Relaxed structures: amorphous Ge7Se50Te43

A learned potential made each cell by melting and quenching, and DFT then relaxed it at 0 K.

A cell of the glass, with its volume free (Ge7Se50Te43), relaxed in r2SCAN+rVV10:
100
Lattice="14.8613 0 0 0 14.8613 0 0 0 14.8613" pbc="T T T"
Se 6.779 6.341 0.028
Se 12.54 13.095 0.059
Te 1.89 6.951 0.316
Te 3.863 3.888 0.493
Te 13.115 8.808 0.59
Te 11.893 0.665 0.848
Te 2.654 9.553 0.85
Te 0.134 10.848 0.802
Se 10.338 7.072 0.978
Se 7.922 1.627 1.266
Te 9.538 10.82 1.272
Se 11.856 3.602 1.54
Te 2.231 1.323 1.662
Te 3.168 12.63 1.826
Te 7.646 4.094 1.894
Se 9.121 13.231 1.905
Te 7.802 7.366 2.155
Te 14.574 7.016 2.307
Te 0.505 3.325 2.381
Se 6.834 13.338 2.432
Se 5.227 3.737 2.679
Te 0.713 13.99 2.651
Se 13.217 0.566 3.319
Te 6.042 10.423 3.319
Te 10.9 5.624 3.77
Te 5.181 7.8 3.811
Se 1.051 8.407 4.019
Te 11.386 9.602 4.07
Se 4.097 11.867 4.167
Te 13.89 11.486 4.464
Te 12 13.523 4.608
Se 9.689 7.658 4.793
Se 4.975 0.634 5.181
Se 8.407 14.191 5.33
Se 1.348 1.758 5.473
Se 7.818 3.304 5.683
Se 10.124 11.021 5.687
Te 12.435 4.684 5.849
Se 3.888 4.517 5.897
Te 0.76 6.866 6.036
Se 6.277 6.954 6.069
Ge 7.077 1.128 6.201
Se 1.689 12.886 6.222
Ge 3.554 2.164 6.258
Te 13.165 7.889 6.822
Se 0.62 0.002 6.883
Se 5.482 11.93 6.933
Se 7.304 8.748 7.107
Te 14.168 10.474 7.282
Se 3.347 8.867 7.638
Ge 8.9 13.918 7.658
Se 11.13 14.672 7.963
Te 11.084 3.421 8.074
Te 8.389 4.174 8.142
Ge 5.445 9.888 8.161
Te 11.183 10.946 8.223
Te 3.484 12.925 8.248
Ge 3.646 4.464 8.273
Se 7.267 0.558 8.534
Se 14.423 2.743 8.462
Se 3.761 2.131 8.641
Se 8.698 11.776 8.675
Se 1.642 5.546 9.024
Se 5.206 5.845 9.444
Ge 3.267 7.279 9.408
Se 14.032 13.608 9.357
Te 12.642 5.528 9.505
Se 0.099 9.792 10.033
Se 9.639 8.164 10.1
Te 10.727 0.777 10.361
Te 5.716 12.893 10.36
Se 5.809 10.265 10.501
Te 14.136 2.039 10.784
Te 12.741 12.009 10.812
Te 1.541 13.82 10.773
Se 9.055 4.56 10.999
Te 14.226 7.691 11.199
Se 8.295 6.753 11.388
Se 2.735 8.316 11.494
Se 10.674 13.432 11.593
Se 12.794 4.291 11.656
Te 11.466 8.011 12
Se 4.136 13.844 12.032
Te 1.82 2.204 12.07
Te 6.686 3.23 12.417
Se 0.723 12.489 12.864
Te 3.967 6.634 12.987
Se 1.469 4.498 13.143
Se 11.458 10.239 13.149
Se 10.57 1.885 13.293
Se 7.908 14.162 13.38
Se 5.983 8.192 13.459
Te 8.374 10.674 13.59
Ge 8.281 1.656 13.793
Se 4.72 2.055 13.779
Se 14.32 14.276 13.853
Se 5.884 11.094 14.244
Te 10.372 4.747 14.652
Te 14.19 4.113 14.847
Te 5.813 13.683 14.788

A cell of the glass, with its volume free (Ge7Se50Te43), relaxed in r2SCAN+rVV10:
100
Lattice="14.909 0 0 0 14.909 0 0 0 14.909" pbc="T T T"
Se 9.942 9.073 0.018
Te 1.195 1.081 0.189
Se 7.701 4.576 0.301
Te 8.263 0.568 0.766
Te 7.727 8.259 0.848
Te 11.705 12.518 1.076
Se 4.345 0.136 1.212
Se 3.668 4.251 1.548
Te 14.364 4.692 1.516
Te 8.922 12.332 1.505
Se 9.992 2.901 1.719
Te 13.491 8.595 1.683
Se 4.605 8.038 1.914
Te 2.023 8.317 1.938
Te 11.376 6.962 2.804
Se 1.541 12.375 2.774
Se 12.814 0.479 2.855
Ge 4.776 5.881 2.918
Te 6.896 10.08 3.037
Te 12.87 10.928 2.969
Se 3.781 11.727 3.03
Se 10.597 1.195 3.245
Te 1.673 4.124 3.156
Se 7.077 5.466 3.459
Te 5.03 14.046 3.496
Te 7.244 1.256 3.574
Te 1.603 0.999 3.921
Te 12.994 4.6 3.937
Se 8.885 11.367 4.045
Te 13.968 1.848 4.739
Se 10.647 8.34 4.758
Se 1.058 13.472 4.785
Se 3.893 5.772 5.131
Te 9.66 3.993 5.451
Te 5.145 9.436 5.556
Ge 6.216 5.815 5.661
Se 0.868 6.892 5.885
Te 14.378 8.952 5.874
Te 8.169 14.874 5.919
Te 6.665 12.601 6.01
Se 1.549 10.675 6.344
Se 10.774 1.936 6.625
Te 11.394 13.01 6.62
Se 6.812 7.909 6.693
Te 11.848 7.06 6.837
Se 1.257 3.352 7.249
Se 6.556 4.132 7.323
Se 9.699 5.628 7.337
Se 1.694 1.048 7.41
Se 4.632 13.336 7.583
Se 13.843 3.485 7.687
Te 3.254 9.415 7.792
Se 12.883 11.267 7.812
Te 4.286 4.932 8.265
Te 9.895 9.502 8.322
Te 1.279 6.736 8.483
Te 0.311 12.025 8.472
Se 5.28 0.361 8.706
Se 10.073 13.654 8.695
Te 10.91 2.422 9.149
Te 13.597 5.844 9.145
Te 8.533 11.643 9.362
Se 1.789 0.764 9.738
Se 5.069 6.891 9.723
Se 8.448 2.413 9.838
Se 13.636 8.46 10.264
Ge 11.342 8.86 10.442
Te 14.265 0.618 10.517
Te 2.978 12.204 10.682
Se 5.844 14.751 10.91
Se 14.009 13.005 10.979
Se 4.57 3.432 11.137
Se 1.795 9.96 11.189
Te 8.414 0.231 11.269
Se 10.507 6.786 11.332
Se 1.729 6.274 11.525
Ge 4.041 5.751 11.572
Se 7.659 9.129 11.841
Te 5.561 10.677 11.8
Se 11.38 10.652 11.987
Se 11.335 1.624 12.159
Te 14.676 4.342 12.729
Se 2.596 13.749 12.714
Te 12.563 6.714 12.918
Se 1.616 2.415 13.005
Ge 9.278 10.425 13.052
Ge 0.386 12.961 13.091
Te 7.396 6.305 13.319
Te 4.681 2.544 13.541
Ge 2.237 9.745 13.519
Se 8.755 12.684 13.512
Te 7.519 2.58 13.566
Se 4.877 6.694 13.591
Te 12.55 2.707 14.033
Se 4.422 10.599 14.091
Se 1.685 7.562 14.408
Se 0.51 11.069 14.533
Se 14.114 14.516 14.462
Se 11.44 5.052 14.554
Te 6.143 13.778 14.744

A cell of the glass, with its volume free (Ge7Se50Te43), relaxed in r2SCAN+rVV10:
100
Lattice="14.862 0 0 0 14.862 0 0 0 14.862" pbc="T T T"
Se 10.339 6.542 0.544
Se 4.206 8.422 0.936
Se 7.785 1.715 0.998
Te 5.487 2.822 0.982
Se 6.507 5.264 0.972
Te 10.385 12.844 1.097
Se 14.296 4.832 1.22
Ge 0.922 12.312 1.179
Se 3.876 14.854 1.307
Ge 4.349 6.174 1.46
Te 13.901 10.539 1.473
Ge 1.692 1.001 1.688
Se 11.16 3.178 1.857
Te 0.679 7.011 1.879
Te 7.337 8.551 1.882
Se 12.545 1.277 1.974
Se 3.049 11.546 1.976
Te 10.163 8.55 2.095
Te 6.526 11.203 2.282
Se 0.288 14.17 2.558
Te 12.19 12.018 3.05
Te 8.974 2.653 3.097
Te 2.542 9.298 3.127
Se 1.391 2.762 3.236
Te 5.254 14.345 3.489
Te 8.973 14.104 3.599
Se 3.98 5.54 3.708
Se 8.429 11.645 4.005
Se 1.695 6.319 4.125
Te 11.658 5.877 4.363
Se 6.371 3.135 4.783
Se 13.056 3.735 4.794
Se 3.838 12.722 4.869
Te 13.672 7.823 5.001
Te 7.261 6.791 5.126
Se 0.864 10.145 5.134
Te 2.473 1.393 5.157
Se 5.204 8.539 5.526
Se 13.698 14.272 5.587
Se 9.192 8.41 5.735
Se 11.725 10.309 5.948
Se 7.625 14.449 5.993
Se 11.479 14.283 6.198
Ge 7.65 1.928 6.319
Te 4.017 3.249 6.421
Se 9.972 2.627 6.49
Se 6.27 10.394 6.471
Se 14.515 4.189 6.551
Te 9.637 5.149 6.628
Se 3.91 13.835 7.009
Se 5.78 6.183 7.333
Te 2.287 9.899 7.257
Te 10.44 12.067 7.302
Te 0.234 0.596 7.523
Te 12.683 8.487 7.614
Se 1.802 13.349 7.872
Te 8.224 9.519 7.96
Se 6.815 2.195 8.545
Se 2.336 3.882 8.566
Te 1.203 7.762 8.6
Te 13.193 3.448 8.72
Te 7.329 4.672 8.748
Te 12.971 14.523 9.249
Te 3.352 6.068 9.304
Se 8.424 13.612 9.721
Te 12.724 5.942 9.803
Te 6.686 11.593 9.817
Se 10.909 9.094 9.968
Se 5.164 8.95 10.183
Te 12.016 11.327 10.342
Se 1.382 1.719 10.448
Se 0.562 11.125 10.492
Te 3.53 0.326 10.555
Se 9.684 3.905 10.689
Se 6.801 7.427 10.942
Se 2.871 11.223 10.905
Te 11.607 2.347 11.453
Te 14.365 0.234 11.556
Te 9.897 13.048 11.712
Te 5.57 3.917 11.847
Se 0.886 4.947 12.304
Ge 13.464 5.522 12.263
Te 3.389 9.153 12.334
Te 8.137 4.166 12.726
Te 4.657 1.476 12.797
Ge 0.082 11.244 12.82
Te 6.449 11.828 12.787
Se 12.553 11.299 12.959
Te 10.577 7.585 13.057
Se 8.428 10.127 13.111
Se 13.138 7.699 13.169
Se 7.738 13.887 13.289
Se 12.216 3.827 13.437
Te 7.08 7.992 13.476
Se 1.126 13.163 13.829
Se 1.089 9.455 13.95
Se 0.92 1.7 14.395
Ge 1.037 4.094 14.531
Se 3.33 4.7 14.712
Te 11.99 14.777 14.781

A cell of the glass, with its volume free (Ge7Se50Te43), relaxed in r2SCAN+rVV10:
100
Lattice="14.8908 0 0 0 14.8908 0 0 0 14.8908" pbc="T T T"
Ge 3.955 2.962 0.13
Se 5.946 5.95 0.253
Te 13.359 8.351 0.348
Se 12.494 13.368 0.729
Te 13.136 4.073 0.896
Te 10.231 7.37 0.988
Se 11.114 2.593 1.294
Se 7.636 2.534 1.432
Se 2.496 1.638 1.45
Se 4.615 4.584 1.772
Te 9.794 9.929 2.035
Te 6.62 7.567 2.093
Te 4.305 9.292 2.087
Te 3.317 13.071 2.272
Se 0.74 10.073 2.531
Se 9.317 3.639 2.699
Se 6.735 11.762 2.715
Te 0.691 12.636 2.724
Te 12.44 10.164 2.799
Te 8.864 13.278 2.932
Te 6.374 0.886 2.986
Te 3.953 2.14 3.571
Se 11.711 0.69 3.685
Te 14.394 3.117 3.657
Se 12.731 8.038 4.063
Se 0.667 0.939 4.398
Te 1.376 4.926 4.473
Te 5.722 6.481 4.453
Se 11.534 4.649 4.683
Te 0.605 9.025 4.947
Ge 6.417 12.132 5.069
Se 12.344 13.755 5.112
Te 7.703 4.155 5.306
Ge 11.142 2.369 5.441
Se 3.148 9.672 5.448
Te 8.058 8.744 5.529
Se 8.449 13.258 5.525
Se 4.447 13.427 5.596
Se 9.69 5.713 5.805
Ge 14.012 0.283 6.082
Se 10.062 10.234 6.392
Se 0.728 12.287 6.424
Se 9.072 2.144 6.486
Se 6.266 10.255 6.512
Ge 3.065 11.751 6.64
Se 4.938 3.057 7.005
Te 0.289 4.805 7.07
Se 12.784 1.975 7.179
Te 11.457 8.397 7.385
Te 2.841 1.733 7.613
Te 0.629 7.431 7.846
Se 0.393 14.186 7.848
Te 3.408 7.743 7.939
Te 6.858 7.025 8.65
Te 14.548 10.533 8.6
Te 11.494 14.1 8.585
Se 11.485 4.866 8.673
Se 3.628 11.535 8.95
Se 5.487 4.298 8.966
Se 7.196 13.114 8.954
Se 3.849 0.328 9.454
Te 7.395 0.701 9.468
Se 7.997 9.273 9.46
Se 10.529 12.003 9.612
Se 9.518 4.165 9.699
Te 10.305 8.459 10.026
Te 0.162 2.069 10.233
Te 13.553 4.646 10.182
Te 3.348 6.083 10.239
Te 1.461 11.899 10.302
Se 11.253 0.953 10.45
Se 13.576 9.333 10.671
Se 6.15 12.394 10.961
Ge 12.156 11.201 11.134
Te 6.099 6.434 11.25
Se 9.144 0.4 11.279
Te 2.116 0.042 11.414
Se 2.02 8.039 11.572
Te 9.149 5.802 11.779
Se 13.645 12.979 11.825
Te 6.233 2.929 12.231
Te 7.916 11.32 12.472
Te 3.17 3.928 12.743
Te 13.005 6.962 12.759
Te 14.126 2.303 12.864
Se 8.457 3.829 13.286
Se 11.18 10.664 13.256
Se 0.911 5.038 13.458
Se 0.766 0.564 13.838
Se 1.897 7.242 13.764
Se 11.624 5.181 13.887
Ge 13.138 11.846 13.888
Se 8.65 7.894 14.006
Se 4.983 11.9 13.953
Se 5.588 1.386 14.162
Se 14.851 10.23 14.233
Te 10.69 14.487 14.172
Te 4.129 9.488 14.273
Te 8.229 13.275 14.486
Se 3.162 13.264 14.595

A cell of the glass, with its volume free (Ge7Se50Te43), relaxed in r2SCAN+rVV10:
100
Lattice="14.9498 0 0 0 14.9498 0 0 0 14.9498" pbc="T T T"
Te 6.049 10.911 0.004
Se 13.331 2.182 0.638
Se 4.279 5.853 0.762
Te 0.684 0.954 0.926
Te 10.711 7.342 1.138
Se 1.014 4.85 1.389
Te 3.795 14.329 1.458
Se 7.766 4.127 1.613
Se 12.874 13.438 1.639
Te 14.352 8.442 1.732
Se 9.642 13.306 1.693
Se 7.281 13.493 1.786
Se 13.874 4.019 2.025
Te 11.101 9.923 2.091
Se 4.607 10.687 2.083
Se 7.212 7.868 2.153
Te 4.02 3.913 2.453
Se 10.271 0.336 2.798
Te 11.157 5.564 3.202
Ge 7.281 5.735 3.284
Se 0.512 0.726 3.411
Ge 6.116 9.487 3.479
Te 1.236 9.466 3.612
Te 14.328 13.296 3.702
Te 4.504 0.79 3.753
Se 7.802 11.054 4.219
Se 9.81 9.803 4.28
Se 5.199 5.174 4.375
Se 14.408 6.266 4.714
Se 9.117 5.789 4.784
Se 14.231 10.412 4.903
Se 10.287 14.693 5.045
Se 12.472 2.82 5.178
Se 4.703 9.032 5.334
Se 7.694 2.506 5.483
Te 1.845 6.998 5.467
Te 4.546 13.708 5.6
Se 8.064 0.185 5.751
Se 1.259 3.002 5.964
Ge 14.206 4.25 6.006
Te 1.957 12.728 6.063
Te 6.293 7.299 6.437
Te 12.773 8.681 6.758
Te 11.431 11.132 6.975
Se 0.474 14.307 7.348
Te 2.426 4.871 7.368
Te 11.54 2.328 7.504
Te 7.663 3.848 7.699
Te 6.714 11.54 7.71
Te 10.312 4.725 7.935
Se 4.499 2.293 7.964
Se 13.607 5.425 7.998
Te 8.914 8.729 8.176
Te 8.875 13.233 8.26
Se 5.821 0.419 8.547
Te 4.558 6.937 8.618
Se 0.982 9.695 8.623
Se 2.554 1.852 9.311
Te 11.317 7.955 9.317
Te 3.497 10.109 9.337
Se 12.692 14.573 9.432
Se 11.838 11.199 9.563
Te 0.189 13.436 9.816
Te 3.14 12.822 9.939
Se 6.332 11.188 10.176
Se 9.557 11.627 10.174
Te 14.429 4.345 10.307
Se 2.2 6.221 10.274
Te 7.183 8.393 10.327
Se 7.301 5.684 10.381
Se 14.681 10.245 10.505
Se 9.345 1.382 10.566
Te 6.701 1.412 10.75
Te 14.153 7.634 10.88
Te 12.04 3.335 11.245
Ge 12.959 0.921 11.368
Te 3.659 1.266 11.503
Se 0.363 0.982 11.848
Te 8.969 5.491 12.28
Se 3.302 5.952 12.254
Te 10.455 8.692 12.535
Ge 9.588 0.271 12.653
Se 0.423 3.251 12.849
Te 11.536 11.309 12.756
Te 2.798 12.582 12.78
Se 12.686 7.462 12.998
Se 8.035 13.418 12.964
Se 5.95 3.528 13.159
Te 2.518 9.963 13.232
Se 11.869 14.72 13.173
Te 3.156 3.486 13.31
Se 4.965 9.098 13.501
Se 7.592 6.882 13.907
Se 13.518 10.467 14.238
Se 8.865 1.58 14.526
Ge 7.244 14.811 14.74
Se 5.064 0.911 14.783
Te 0.75 6.962 14.848
Te 14.586 12.747 14.802
Ge 6.372 5.059 14.868

A cell of the glass, with its volume free (Ge7Se50Te43), relaxed in r2SCAN+rVV10:
100
Lattice="14.8016 0 0 0 14.8016 0 0 0 14.8016" pbc="T T T"
Se 14.401 11.266 0.391
Se 6.409 1.184 0.643
Se 2.383 1.19 0.897
Te 5.967 5.166 0.857
Ge 8.727 0.944 1.08
Te 14.799 1.862 1.331
Te 1.793 12.074 1.382
Ge 7.028 12.693 1.493
Se 13.671 14.508 1.948
Te 13.696 5.969 1.986
Se 7.573 10.401 1.986
Se 9.389 2.943 2.174
Se 0.008 8.178 2.25
Se 11.027 10.498 2.161
Se 9.016 13.762 2.314
Te 5.43 3.002 2.442
Te 5.155 9.587 2.546
Se 5.03 13.425 2.589
Se 11.384 2.182 3.331
Se 2.663 5.847 3.345
Te 13.421 10.246 3.511
Se 10.228 5.811 3.695
Se 2.577 8.139 4.272
Ge 10.149 9.875 4.268
Se 4.514 4.895 4.373
Se 13.984 4.99 4.378
Te 4.8 11.561 4.421
Te 1.464 2.485 4.603
Ge 11.722 4.2 4.565
Se 8.271 8.456 4.614
Te 2.483 14.675 4.604
Te 11.599 13.058 4.674
Te 6.667 1.093 5.169
Se 12.053 8.793 5.249
Se 0.941 10.714 5.189
Se 9.414 11.873 5.322
Te 0.092 13.482 5.495
Te 7.948 3.418 5.666
Te 4.693 8.482 5.718
Te 13.701 1.327 5.93
Te 9.687 6.837 6.008
Te 3.312 3.303 6.655
Se 14.769 7.596 6.809
Se 11.589 14.601 6.751
Se 11.241 3.937 6.902
Se 1.99 5.801 7.064
Te 6.368 5.084 7.246
Te 7.433 14.148 7.334
Se 6.953 9.793 7.482
Te 0.551 10.034 7.746
Te 13.635 4.212 7.849
Te 4.115 13.517 7.991
Te 3.639 7.379 8.131
Te 11.335 10.763 8.29
Se 13.395 6.678 8.543
Te 1.245 13.146 8.525
Se 1.991 2.178 8.73
Se 8.515 0.95 8.876
Te 12.625 12.982 9.194
Se 9.079 7.168 9.409
Te 8.848 11.361 9.443
Se 5.756 9.827 9.451
Te 6.094 2.133 9.702
Te 7.59 4.734 9.701
Te 5.228 12.336 10.176
Te 3.452 3.566 10.274
Se 11.288 2.525 10.807
Te 0.45 8.952 10.849
Se 11.232 4.889 10.855
Se 2.605 10.484 10.88
Se 2.317 6.943 11.033
Se 1.577 12.58 11.089
Te 8.211 8.543 11.312
Se 11.758 9.462 11.261
Te 13.58 11.34 11.426
Se 9.653 12.662 11.574
Se 0.015 3.699 11.676
Te 5.77 6.841 11.893
Te 6.538 1.683 12.52
Ge 12.888 4.759 12.585
Ge 1.068 5.659 12.565
Se 4.224 14.719 12.58
Se 14.279 0.063 12.934
Se 8.216 3.716 12.883
Ge 10.255 2.541 12.978
Te 2.504 1.586 13.112
Se 13.889 6.775 13.343
Te 4.416 4.18 13.496
Se 8.55 7.052 13.527
Te 8.823 11.352 13.592
Se 9.974 0.388 13.9
Te 11.561 9.578 13.89
Se 6.644 12.795 13.961
Te 5.4 8.533 14.085
Se 3.056 11.432 14.108
Se 10.804 7.201 14.286
Se 2.912 9.067 14.269
Se 11.775 3.724 14.405
Te 13.01 13.426 14.41
Se 2.282 5.245 14.567
